Relaxed structures: I4/mmm Ca4P2O(001) on Fmmm Rb2P3(011)

4 cells of Ca4P2O(001) on 1 of Rb2P3(011), with [100] along [01-1]; the film is strained by −0.1% and −2.7% in the plane and +0.9% along its normal. The learned potential PET-MAD placed the film on the substrate, for up to three pairs of terminations. DFT then relaxed up to 6 Å on each side of the interface, with the rest of the substrate held and the rest of the film rigid, and the same atoms of each slab alone.

The interface (48 Ca, 12 O, 60 P and 24 Rb atoms), relaxed in r2SCAN+rVV10:
144
Lattice="8.721 0 0 0 8.9601 0 0 0 60.48" pbc="T T F"
Rb 4.989 4.486 7.562
P 2.519 0 8.321
P 3.44 1.822 8.891
P 3.427 7.132 8.902
Rb 0.039 2.087 9.596
Rb 0.034 6.871 9.591
P 5.375 1.837 9.808
P 5.361 7.108 9.829
P 6.16 8.954 10.622
Rb 3.33 4.479 11.221
Rb 3.031 0.004 11.769
P 0.03 4.483 12.192
P 0.896 2.627 12.88
P 0.906 6.339 12.869
Rb 6.181 2.24 13.439
Rb 6.181 6.72 13.439
P 2.717 2.626 14.029
P 2.717 6.334 14.029
P 3.626 4.48 14.628
Rb 0.669 0 15.189
Rb 0.337 4.48 15.694
P 6.101 0 16.256
P 7.01 1.854 16.854
P 7.01 7.106 16.854
Rb 3.546 2.24 17.444
Rb 3.546 6.72 17.444
P 0.082 1.854 18.034
P 0.082 7.106 18.034
P 0.991 0 18.632
Rb 6.755 4.48 19.194
Rb 6.422 0 19.699
P 3.465 4.48 20.261
P 4.374 2.626 20.859
P 4.374 6.334 20.859
Rb 0.91 2.24 21.449
Rb 0.91 6.72 21.449
P 6.167 2.626 22.039
P 6.167 6.334 22.039
P 7.076 4.48 22.637
Rb 4.119 0 23.199
Rb 3.787 4.48 23.704
P 0.83 0 24.265
P 1.739 1.854 24.864
P 1.739 7.106 24.864
Rb 6.996 2.24 25.454
Rb 6.996 6.72 25.454
P 3.554 1.855 26.017
P 3.554 7.105 26.017
P 4.446 0 26.667
Rb 1.381 4.48 27.049
Rb 1.178 -0.001 27.685
P 6.952 4.482 28.031
P 7.464 2.754 29.248
Rb 4.272 2.53 29.302
P 7.466 6.206 29.253
Rb 4.274 6.429 29.303
P 0.864 2.689 29.837
P 0.868 6.27 29.837
Rb 7.483 0.001 30.316
P 1.381 4.479 30.955
Ca 6.945 2.554 32.303
Ca 6.941 6.415 32.312
Ca 2.372 2.068 32.426
Ca 2.371 6.895 32.426
P 4.692 0.002 32.745
P 4.787 4.481 32.916
P 0.36 4.482 33.023
P 0.379 0.002 33.079
Ca 6.86 0.002 34.873
O 2.531 2.24 34.949
Ca 4.719 2.238 34.882
O 2.531 6.723 34.948
Ca 4.718 6.726 34.884
O 6.894 2.255 35.026
Ca 2.575 4.482 34.984
O 6.894 6.708 35.016
Ca 2.563 0.002 35.055
Ca 0.344 2.18 35.069
Ca 6.853 4.481 35.11
Ca 0.344 6.784 35.07
P 0.351 0.002 37.056
P 4.711 0.002 37.056
P 0.351 4.482 37.056
P 4.711 4.482 37.056
Ca 2.531 2.242 37.616
Ca 6.891 2.242 37.616
Ca 2.531 6.722 37.616
Ca 6.891 6.722 37.616
Ca 0.351 0.002 39.932
Ca 4.711 0.002 39.932
Ca 0.351 4.482 39.932
Ca 4.711 4.482 39.932
P 2.53 2.242 40.492
P 6.891 2.242 40.492
P 2.53 6.722 40.492
P 6.891 6.722 40.492
O 0.351 0.002 42.558
Ca 2.531 0.002 42.558
O 4.711 0.002 42.558
Ca 6.892 0.002 42.558
Ca 0.35 2.242 42.557
Ca 4.71 2.242 42.557
O 0.351 4.482 42.558
Ca 2.531 4.482 42.558
O 4.711 4.482 42.558
Ca 6.892 4.482 42.558
Ca 0.35 6.722 42.557
Ca 4.71 6.722 42.557
P 2.531 2.242 44.624
P 6.891 2.242 44.624
P 2.531 6.722 44.624
P 6.891 6.722 44.624
Ca 0.351 0.002 45.183
Ca 4.711 0.002 45.183
Ca 0.351 4.482 45.183
Ca 4.711 4.482 45.183
Ca 2.531 2.242 47.5
Ca 6.891 2.242 47.5
Ca 2.531 6.722 47.5
Ca 6.891 6.722 47.5
P 0.35 0.002 48.059
P 4.711 0.002 48.059
P 0.35 4.482 48.059
P 4.711 4.482 48.059
Ca 2.529 -0.001 50.142
Ca 6.89 -0.001 50.142
Ca 0.35 2.239 50.13
Ca 4.71 2.239 50.13
Ca 2.529 4.479 50.142
Ca 6.89 4.479 50.142
Ca 0.35 6.719 50.13
Ca 4.71 6.719 50.13
O 2.53 2.24 50.18
O 6.89 2.24 50.18
O 2.53 6.72 50.18
O 6.89 6.72 50.18
P 0.348 4.479 52.219
P 4.708 4.479 52.219
P 0.348 8.959 52.219
P 4.708 8.959 52.219
Ca 2.529 2.249 52.674
Ca 6.889 2.249 52.674
Ca 2.529 6.729 52.674
Ca 6.889 6.729 52.674

The strained slab of I4/mmm Ca4P2O(001) alone (48 Ca, 12 O and 24 P atoms), relaxed in r2SCAN+rVV10:
84
Lattice="8.721 0 0 0 8.9601 0 0 0 33.6" pbc="T T F"
Ca 2.373 2.245 6.704
Ca 6.734 2.244 6.704
Ca 2.373 6.723 6.703
Ca 6.733 6.725 6.703
P 0.193 0.002 7.15
P 4.553 0.002 7.151
P 0.193 4.483 7.151
P 4.553 4.483 7.15
Ca 2.368 0.002 9.212
Ca 6.739 0.003 9.213
Ca 0.193 2.248 9.228
O 2.373 2.243 9.159
Ca 4.553 2.236 9.228
O 6.734 2.243 9.157
Ca 2.378 4.483 9.214
Ca 6.729 4.483 9.212
Ca 0.193 6.717 9.228
O 2.373 6.723 9.162
Ca 4.554 6.728 9.228
O 6.734 6.723 9.16
P 0.193 0.003 11.301
P 4.554 0.003 11.301
P 0.193 4.483 11.301
P 4.554 4.483 11.301
Ca 2.374 2.243 11.86
Ca 6.734 2.243 11.86
Ca 2.374 6.723 11.86
Ca 6.734 6.723 11.86
Ca 0.194 0.003 14.177
Ca 4.554 0.003 14.177
Ca 0.194 4.483 14.177
Ca 4.554 4.483 14.177
P 2.373 2.243 14.736
P 6.734 2.243 14.736
P 2.373 6.723 14.736
P 6.734 6.723 14.736
O 0.194 0.003 16.803
Ca 2.374 0.003 16.803
O 4.554 0.003 16.803
Ca 6.734 0.003 16.803
Ca 0.193 2.243 16.802
Ca 4.553 2.243 16.802
O 0.194 4.483 16.803
Ca 2.374 4.483 16.803
O 4.554 4.483 16.803
Ca 6.734 4.483 16.803
Ca 0.193 6.723 16.802
Ca 4.553 6.723 16.802
P 2.374 2.243 18.869
P 6.734 2.243 18.869
P 2.374 6.723 18.869
P 6.734 6.723 18.869
Ca 0.194 0.003 19.428
Ca 4.554 0.003 19.428
Ca 0.194 4.483 19.428
Ca 4.554 4.483 19.428
Ca 2.374 2.243 21.745
Ca 6.734 2.243 21.745
Ca 2.374 6.723 21.745
Ca 6.734 6.723 21.745
P 0.193 0.003 22.304
P 4.554 0.003 22.304
P 0.193 4.483 22.304
P 4.554 4.483 22.304
Ca 2.372 0.001 24.387
Ca 6.733 0.001 24.387
Ca 0.192 2.24 24.375
O 2.373 2.242 24.425
Ca 4.553 2.24 24.375
O 6.733 2.242 24.425
Ca 2.372 4.481 24.387
Ca 6.733 4.481 24.387
Ca 0.192 6.72 24.375
O 2.373 6.722 24.425
Ca 4.553 6.72 24.375
O 6.733 6.722 24.425
P 0.19 0 26.464
P 4.551 0 26.464
P 0.19 4.48 26.464
P 4.551 4.48 26.464
Ca 2.372 2.25 26.919
Ca 6.732 2.25 26.919
Ca 2.372 6.73 26.919
Ca 6.732 6.73 26.919

The interface (48 Ca, 12 O, 60 P and 24 Rb atoms), relaxed in r2SCAN+rVV10:
144
Lattice="8.721 0 0 0 8.9601 0 0 0 60.48" pbc="T T F"
Rb 5.446 8.947 6.994
P 2.413 0.004 8.299
P 3.371 1.865 8.752
P 3.359 7.099 8.759
Rb 8.702 2.193 9.487
Rb 8.702 6.768 9.482
P 5.281 1.862 9.746
P 5.274 7.088 9.751
P 6.137 8.954 10.427
Rb 3.339 4.481 11.007
Rb 2.999 0.003 11.656
P 0.017 4.484 12.114
P 0.899 2.628 12.761
P 0.909 6.337 12.75
Rb 6.181 2.24 13.314
Rb 6.181 6.72 13.314
P 2.717 2.626 13.904
P 2.717 6.334 13.904
P 3.626 4.48 14.503
Rb 0.669 0 15.064
Rb 0.337 4.48 15.569
P 6.101 0 16.131
P 7.01 1.854 16.729
P 7.01 7.106 16.729
Rb 3.546 2.24 17.319
Rb 3.546 6.72 17.319
P 0.082 1.854 17.909
P 0.082 7.106 17.909
P 0.991 0 18.507
Rb 6.755 4.48 19.069
Rb 6.422 0 19.574
P 3.465 4.48 20.136
P 4.374 2.626 20.734
P 4.374 6.334 20.734
Rb 0.91 2.24 21.324
Rb 0.91 6.72 21.324
P 6.167 2.626 21.914
P 6.167 6.334 21.914
P 7.076 4.48 22.512
Rb 4.119 0 23.074
Rb 3.787 4.48 23.579
P 0.83 0 24.14
P 1.739 1.854 24.739
P 1.739 7.106 24.739
Rb 6.996 2.24 25.329
Rb 6.996 6.72 25.329
P 3.526 1.858 25.938
P 3.526 7.102 25.941
P 4.44 0 26.54
Rb 1.494 4.482 27.015
Rb 1.1 8.955 27.617
P 6.996 4.468 28.001
P 7.844 2.588 28.688
P 7.817 6.356 28.692
Rb 4.384 2.211 29.314
Rb 4.373 6.782 29.339
P 0.902 2.618 29.93
P 0.873 6.343 29.932
P 1.876 4.489 30.337
Rb 7.042 4.452 31.182
Ca 1.819 2.366 32.979
Ca 1.827 6.471 32.983
Ca 6.369 1.933 33.423
Ca 6.371 6.921 33.425
P 4.183 8.9 33.636
P 4.235 4.416 33.657
P 8.516 8.905 33.777
P 8.591 4.419 33.893
Ca 1.994 8.901 35.722
Ca 4.149 2.189 35.774
O 6.351 2.161 35.759
Ca 6.353 4.421 35.797
Ca 4.15 6.652 35.774
O 6.352 6.683 35.755
Ca 8.559 2.19 35.875
Ca 2.02 4.42 35.856
Ca 8.56 6.651 35.874
O 2.001 2.176 35.961
O 2.001 6.664 35.951
Ca 6.365 8.902 35.991
P 4.179 4.421 37.898
P 8.54 4.421 37.898
P 4.179 8.901 37.898
P 8.54 8.901 37.898
Ca 1.999 2.18 38.457
Ca 6.36 2.18 38.457
Ca 1.999 6.66 38.457
Ca 6.36 6.66 38.457
Ca 4.18 4.42 40.773
Ca 8.54 4.42 40.773
Ca 4.18 8.9 40.773
Ca 8.54 8.9 40.773
P 1.999 2.181 41.333
P 6.359 2.181 41.333
P 1.999 6.661 41.333
P 6.359 6.661 41.333
Ca 4.179 2.181 43.399
Ca 8.539 2.181 43.399
Ca 2 4.421 43.4
O 4.18 4.421 43.399
Ca 6.36 4.421 43.4
O 8.54 4.421 43.399
Ca 4.179 6.661 43.399
Ca 8.539 6.661 43.399
Ca 2 8.901 43.4
O 4.18 8.901 43.399
Ca 6.36 8.901 43.4
O 8.54 8.901 43.399
P 1.999 2.181 45.465
P 6.36 2.181 45.465
P 1.999 6.661 45.465
P 6.36 6.661 45.465
Ca 4.179 4.42 46.025
Ca 8.54 4.42 46.025
Ca 4.179 8.9 46.025
Ca 8.54 8.9 46.025
Ca 1.999 2.18 48.341
Ca 6.36 2.18 48.341
Ca 1.999 6.66 48.341
Ca 6.36 6.66 48.341
P 4.179 4.421 48.9
P 8.54 4.421 48.9
P 4.179 8.901 48.9
P 8.54 8.901 48.9
O 1.998 2.179 51.021
Ca 4.178 2.177 50.972
O 6.359 2.179 51.021
Ca 8.539 2.177 50.972
Ca 1.998 4.418 50.983
Ca 6.358 4.418 50.983
O 1.998 6.659 51.021
Ca 4.178 6.657 50.972
O 6.359 6.659 51.021
Ca 8.539 6.657 50.972
Ca 1.998 8.898 50.983
Ca 6.358 8.898 50.983
P 4.176 4.418 53.06
P 8.537 4.418 53.06
P 4.176 8.898 53.06
P 8.537 8.898 53.06
Ca 1.997 2.188 53.515
Ca 6.358 2.188 53.515
Ca 1.997 6.668 53.515
Ca 6.358 6.668 53.515
